Trigonal Cs3In3P2 from first principles

This crystal was modelled from Cs3Ag3P2 (R-3m; itself a constructed crystal) by replacing Ag by In.

The geometry is from r2SCAN (VASP, 450 eV cutoff) under symmetry constraints. Values from PBEsol (VASP) and the machine-learned potential SevenNet-0 follow a separate relaxation.

Computing times, on virtual CPUs of a shared Intel Xeon server
Method | k-points | One run
r2SCAN (VASP) | 7×7×7 | 3.7 min on 8 CPUs
PBEsol (VASP) | 7×7×7 | 3.2 min on 2 CPUs
mTASK (VASP) | 7×7×7 | 23 min on 6 CPUs
SevenNet-0 | n/a | under 1 s on 1 CPU
One run is the wall time to compute the 8-atom cell from scratch, at fixed geometry with those k-points, plus any analysis of its bands, orbitals and charges, which differs between methods.

A machine-learned potential finds that this structure, once disturbed, distorts and gains at least 184 meV per atom. The formation energy's elemental references include orthorhombic P. The density of states is a broadened average over interpolated bands, and can be 20% or more from the value at the Fermi level itself.

Property | Method and value
Formation energy (eV/atom) | r2SCAN gives −0.146, PBEsol gives −0.071, SevenNet-0 gives −0.167
Volume per atom (Å³) | r2SCAN gives 33.73, PBEsol gives 31.93, SevenNet-0 gives 36.07
Bulk modulus (GPa) | SevenNet-0 gives 16
Density of states at E_F (states/eV per atom) | r2SCAN gives 1.13, PBEsol gives 1.10

It has no band gap in r2SCAN. The hybrid HSE06 in the program VASP has no result, as it failed a test of convergence.

At 0 K, SevenNet-0 finds a vibration that is very soft or unstable.

The crystal is trigonal (R-3m). Its primitive cell in extended XYZ format, in Å:
8
Lattice="3.0327 1.7509 8.4701 -3.0327 1.7509 8.4701 0 -3.5019 8.4701" pbc="T T T"
P 0 0 6.498
P 0 0 18.912
In 0 -1.751 4.235
In 1.516 0.875 4.235
In -1.516 0.875 4.235
Cs 0 0 0
Cs 0 0 10.19
Cs 0 0 15.22